Relaxed surfaces of AlV3O9 (C2/c)

Miller indices refer to the conventional cell with roughly a = 14.2 Å, b = 7.0 Å, c = 10.1 Å, beta = 125.9°. A slab's termination, or an adsorbate's site, needn't be the most stable one. Unless it was free, the lattice is the bulk crystal's, which may come from another functional.

A (100) slab (4 Al, 36 O and 12 V atoms), relaxed in r2SCAN+U with the first 22 atoms held:
52
Lattice="6.8558 0 0 0 9.8375 0 0 0 25.7742" pbc="T T F"
O 4.568 1.315 9.656
O 2.288 6.233 9.656
O 2.577 3.176 9.991
O 4.279 8.095 9.991
V 6.149 0.782 10.234
V 0.707 5.701 10.234
O 0.243 2.05 10.732
O 6.613 6.968 10.732
O 0.888 4.589 11.452
O 5.968 9.508 11.452
Al 1.714 2.893 11.636
Al 5.142 7.812 11.636
O 2.54 1.197 11.82
O 4.316 6.116 11.82
O 3.185 3.737 12.541
O 3.671 8.656 12.541
V 2.721 0.086 13.039
V 4.134 5.004 13.039
O 0.851 2.611 13.282
O 6.005 7.529 13.282
O 5.715 4.472 13.617
O 1.14 9.391 13.617
O 5.992 5.007 6.127
O 0.65 0.023 6.307
O 6.796 7.439 7.313
Al 0.667 1.404 7.42
O 6.54 2.77 7.373
V 5.776 4.36 7.535
V 0.878 8.676 7.531
O 2.565 8.206 7.735
O 2.352 1.577 7.806
O 4.123 3.591 7.829
O 4.538 6.093 8.113
O 0.2 0.151 8.775
V 3.43 2.407 8.816
V 3.521 7.146 8.834
O 6.841 4.941 8.86
V 0.094 3.561 14.438
O 3.411 5.768 14.411
O 3.628 0.718 14.497
V 0.001 8.3 14.456
O 1.109 4.617 15.159
O 0.697 7.118 15.441
O 5.99 2.499 15.533
O 5.78 9.132 15.468
V 4.304 2.032 15.74
V 2.349 6.35 15.738
O 3.113 7.94 15.894
Al 4.095 9.306 15.851
O 3.366 3.27 15.956
O 4.075 0.849 16.965
O 2.567 5.706 17.147

A (100) slab with H2O added as an adsorbate (4 Al, 2 H, 37 O and 12 V atoms), relaxed in r2SCAN+U with the first 15 atoms held:
55
Lattice="6.8558 0 0 0 9.8375 0 0 0 25.7742" pbc="T T F"
O 5.992 5.007 6.127
O 0.65 0.023 6.307
O 6.796 7.439 7.313
Al 0.667 1.404 7.42
O 6.54 2.77 7.373
V 5.776 4.36 7.535
V 0.878 8.676 7.531
O 2.565 8.206 7.735
O 2.352 1.577 7.806
O 4.123 3.591 7.829
O 4.538 6.093 8.113
O 0.2 0.151 8.775
V 3.43 2.407 8.816
V 3.521 7.146 8.834
O 6.841 4.941 8.86
O 4.649 1.369 9.581
O 2.291 6.258 9.719
O 2.557 3.109 10.024
O 4.34 8.068 9.961
V 6.19 0.818 10.225
V 0.711 5.689 10.24
O 0.223 2.079 10.805
O 6.648 6.979 10.758
O 6.023 9.508 11.393
O 0.92 4.587 11.477
Al 5.174 7.801 11.593
Al 1.724 2.91 11.713
O 2.451 1.148 11.878
O 4.39 6.115 11.883
O 3.305 3.66 12.441
O 3.725 8.687 12.497
V 4.156 4.945 13.045
V 2.826 0.101 13.103
O 6.061 7.646 13.268
O 0.955 2.737 13.398
O 5.682 4.455 13.751
O 1.306 9.347 13.875
O 3.78 0.982 14.282
O 3.221 5.631 14.359
V 0.057 8.308 14.503
V 0.077 3.515 14.59
O 1.013 4.524 15.465
O 0.704 7.04 15.487
O 6.049 2.323 15.596
O 3.146 7.936 15.642
O 5.845 9.073 15.593
V 2.374 6.375 15.695
V 4.356 1.802 15.774
O 3.475 3.076 16.057
Al 4.366 8.839 16.478
O 4.039 0.612 17.024
O 2.842 5.896 17.176
H 3.951 6.81 17.688
O 4.606 7.598 17.829
H 5.466 7.264 18.104

A (100) slab with H2O added as an adsorbate (4 Al, 2 H, 37 O and 12 V atoms), relaxed in r2SCAN+U with the first 15 atoms held:
55
Lattice="6.8558 0 0 0 9.8375 0 0 0 25.7742" pbc="T T F"
O 5.992 5.007 6.127
O 0.65 0.023 6.307
O 6.796 7.439 7.313
Al 0.667 1.404 7.42
O 6.54 2.77 7.373
V 5.776 4.36 7.535
V 0.878 8.676 7.531
O 2.565 8.206 7.735
O 2.352 1.577 7.806
O 4.123 3.591 7.829
O 4.538 6.093 8.113
O 0.2 0.151 8.775
V 3.43 2.407 8.816
V 3.521 7.146 8.834
O 6.841 4.941 8.86
O 4.651 1.363 9.563
O 2.298 6.255 9.731
O 4.358 8.068 9.943
O 2.604 3.133 10.052
V 6.19 0.81 10.218
V 0.708 5.693 10.236
O 0.253 2.067 10.747
O 6.659 6.994 10.752
O 6.038 9.508 11.401
O 0.867 4.582 11.468
Al 5.19 7.801 11.581
Al 1.704 2.921 11.718
O 2.568 1.253 11.886
O 4.398 6.09 11.852
O 3.747 8.659 12.449
O 3.118 3.827 12.63
V 2.837 0.085 13.037
V 4.094 5.066 13.118
O 0.764 2.619 13.297
O 6.033 7.571 13.292
O 1.267 9.278 13.647
O 5.549 4.466 13.831
O 3.615 0.739 14.412
O 3.325 6.097 14.414
V 0.074 8.331 14.437
V 0.063 3.513 14.527
O 1.152 4.501 15.146
O 5.93 9.262 15.43
O 0.906 7.173 15.495
V 2.589 6.772 15.785
Al 4.281 9.743 15.801
O 6.255 2.495 15.859
O 3.353 8.258 16.067
O 4.319 0.982 17.164
O 4.222 3.735 17.249
H 3.332 4.93 17.201
O 2.821 5.82 17.171
V 5.208 2.455 17.262
O 6.172 2.472 18.743
H 6.164 3.247 19.313

A (100) slab (4 Al, 36 O and 12 V atoms), relaxed in r2SCAN+U with the first 15 atoms held:
52
Lattice="6.8558 0 0 0 9.8375 0 0 0 25.7742" pbc="T T F"
O 5.992 5.007 6.127
O 0.65 0.023 6.307
O 6.796 7.439 7.313
Al 0.667 1.404 7.42
O 6.54 2.77 7.373
V 5.776 4.36 7.535
V 0.878 8.676 7.531
O 2.565 8.206 7.735
O 2.352 1.577 7.806
O 4.123 3.591 7.829
O 4.538 6.093 8.113
O 0.2 0.151 8.775
V 3.43 2.407 8.816
V 3.521 7.146 8.834
O 6.841 4.941 8.86
O 4.657 1.375 9.576
O 2.298 6.253 9.728
O 4.358 8.075 9.938
O 2.58 3.135 10.03
V 6.189 0.803 10.23
V 0.71 5.695 10.239
O 0.248 2.049 10.796
O 6.683 7.006 10.773
O 6.014 9.494 11.405
O 0.876 4.581 11.467
Al 5.172 7.771 11.57
Al 1.735 2.93 11.706
O 4.444 6.061 11.805
O 2.555 1.228 11.863
O 3.732 8.655 12.455
O 3.178 3.782 12.553
V 2.769 0.048 13.008
V 4.156 5.011 13.073
O 5.919 7.538 13.34
O 0.902 2.677 13.354
O 1.174 9.189 13.513
O 5.619 4.329 13.775
O 3.434 5.916 14.37
V 0.002 8.342 14.409
O 3.384 0.685 14.478
V 0.183 3.613 14.529
O 1.177 4.799 15.039
O 5.823 9.489 15.367
O 0.719 7.28 15.501
V 2.43 6.507 15.718
Al 4.011 9.573 15.803
O 6.551 2.529 15.878
O 3.236 8.057 15.956
V 6.156 1.013 16.66
O 2.67 5.736 17.059
O 4.522 0.773 17.152
O 0.375 0.569 17.724

A (100) slab with NH3 added as an adsorbate (4 Al, 3 H, 1 N, 36 O and 12 V atoms), relaxed in r2SCAN+U with the first 15 atoms held:
56
Lattice="6.8558 0 0 0 9.8375 0 0 0 25.7742" pbc="T T F"
O 5.992 5.007 6.127
O 0.65 0.023 6.307
O 6.796 7.439 7.313
Al 0.667 1.404 7.42
O 6.54 2.77 7.373
V 5.776 4.36 7.535
V 0.878 8.676 7.531
O 2.565 8.206 7.735
O 2.352 1.577 7.806
O 4.123 3.591 7.829
O 4.538 6.093 8.113
O 0.2 0.151 8.775
V 3.43 2.407 8.816
V 3.521 7.146 8.834
O 6.841 4.941 8.86
O 4.647 1.367 9.573
O 2.289 6.256 9.717
O 2.567 3.118 10.026
O 4.336 8.057 9.973
V 6.186 0.814 10.219
V 0.705 5.695 10.242
O 0.234 2.073 10.778
O 6.648 6.985 10.77
O 6.008 9.517 11.398
O 0.897 4.584 11.471
Al 5.177 7.801 11.613
Al 1.722 2.914 11.692
O 2.485 1.146 11.864
O 4.391 6.134 11.922
O 3.236 3.704 12.478
O 3.699 8.675 12.509
V 2.825 0.104 13.1
V 4.119 4.971 13.087
O 0.931 2.663 13.342
O 6.071 7.708 13.293
O 5.652 4.389 13.724
O 1.328 9.399 13.918
O 3.848 0.984 14.265
O 3.301 5.663 14.446
V 0.078 3.487 14.516
V 0.053 8.362 14.547
O 1.034 4.49 15.335
O 0.74 7.099 15.473
O 6.107 2.27 15.6
O 5.822 9.151 15.629
V 4.485 1.682 15.734
V 2.401 6.389 15.812
O 3.273 7.878 15.964
O 3.569 2.897 16.117
Al 4.633 8.562 16.816
O 4.173 0.485 17.171
O 2.597 5.674 17.205
H 3.563 0.739 17.868
N 5.098 7.709 18.289
H 4.701 6.81 18.514
H 5.966 7.827 18.786

A (100) slab with NH3 added as an adsorbate (4 Al, 3 H, 1 N, 36 O and 12 V atoms), relaxed in r2SCAN+U with the first 15 atoms held:
56
Lattice="6.8558 0 0 0 9.8375 0 0 0 25.7742" pbc="T T F"
O 5.992 5.007 6.127
O 0.65 0.023 6.307
O 6.796 7.439 7.313
Al 0.667 1.404 7.42
O 6.54 2.77 7.373
V 5.776 4.36 7.535
V 0.878 8.676 7.531
O 2.565 8.206 7.735
O 2.352 1.577 7.806
O 4.123 3.591 7.829
O 4.538 6.093 8.113
O 0.2 0.151 8.775
V 3.43 2.407 8.816
V 3.521 7.146 8.834
O 6.841 4.941 8.86
O 4.65 1.37 9.583
O 2.293 6.25 9.711
O 2.56 3.113 10.025
O 4.315 8.068 9.982
V 6.196 0.821 10.223
V 0.708 5.692 10.233
O 6.625 6.979 10.71
O 0.232 2.081 10.803
O 6.054 9.504 11.385
O 0.894 4.595 11.478
Al 5.188 7.809 11.6
Al 1.713 2.925 11.713
O 2.485 1.18 11.89
O 4.34 6.173 11.941
O 3.249 3.715 12.461
O 3.835 8.768 12.577
V 2.871 0.16 13.134
V 4.11 4.983 13.085
O 6.195 7.559 13.199
O 0.928 2.734 13.4
O 5.654 4.437 13.718
O 1.366 9.335 13.851
O 3.703 1.101 14.362
V 0.087 8.316 14.447
O 3.257 5.618 14.463
V 0.054 3.545 14.57
O 5.759 9.167 15.318
O 0.98 4.617 15.4
O 6.044 2.388 15.629
O 0.639 7.146 15.611
V 2.302 6.345 15.774
O 3.137 7.896 15.752
V 4.371 1.819 15.865
O 3.485 3.053 16.285
Al 4.432 8.819 16.402
O 4.159 0.559 17.074
O 2.671 5.814 17.227
H 6.02 7.108 17.227
N 5.188 7.52 17.662
H 4.507 6.765 17.798
H 5.465 7.869 18.573

A (100) slab (4 Al, 36 O and 12 V atoms), relaxed in r2SCAN+U with the first 15 atoms held:
52
Lattice="6.8558 0 0 0 9.8375 0 0 0 25.7742" pbc="T T F"
O 5.992 5.007 6.127
O 0.65 0.023 6.307
O 6.796 7.439 7.313
Al 0.667 1.404 7.42
O 6.54 2.77 7.373
V 5.776 4.36 7.535
V 0.878 8.676 7.531
O 2.565 8.206 7.735
O 2.352 1.577 7.806
O 4.123 3.591 7.829
O 4.538 6.093 8.113
O 0.2 0.151 8.775
V 3.43 2.407 8.816
V 3.521 7.146 8.834
O 6.841 4.941 8.86
O 4.667 1.385 9.569
O 2.281 6.263 9.708
O 4.324 8.085 9.96
O 2.593 3.103 10.056
V 6.197 0.811 10.226
V 0.704 5.692 10.238
O 0.281 2.038 10.798
O 6.629 6.974 10.752
O 6.007 9.504 11.395
O 0.905 4.581 11.465
Al 5.162 7.793 11.587
Al 1.736 2.929 11.734
O 4.299 6.161 11.854
O 2.599 1.225 11.981
O 3.712 8.687 12.537
O 3.207 3.743 12.565
V 2.808 0.08 13.145
V 4.123 5.036 13.074
O 6.02 7.615 13.257
O 0.879 2.647 13.355
O 5.713 4.498 13.571
O 1.274 9.329 13.781
V 0.063 3.588 14.471
O 3.422 5.753 14.483
V 0.027 8.285 14.487
O 3.72 0.689 14.608
O 1.08 4.61 15.212
O 0.712 7.065 15.443
O 5.956 2.551 15.582
O 5.842 9.091 15.556
V 2.367 6.361 15.805
V 4.302 2.018 15.855
O 3.152 7.93 15.997
Al 4.165 9.282 15.964
O 3.299 3.208 16.057
O 4.136 0.82 17.081
O 2.54 5.688 17.207
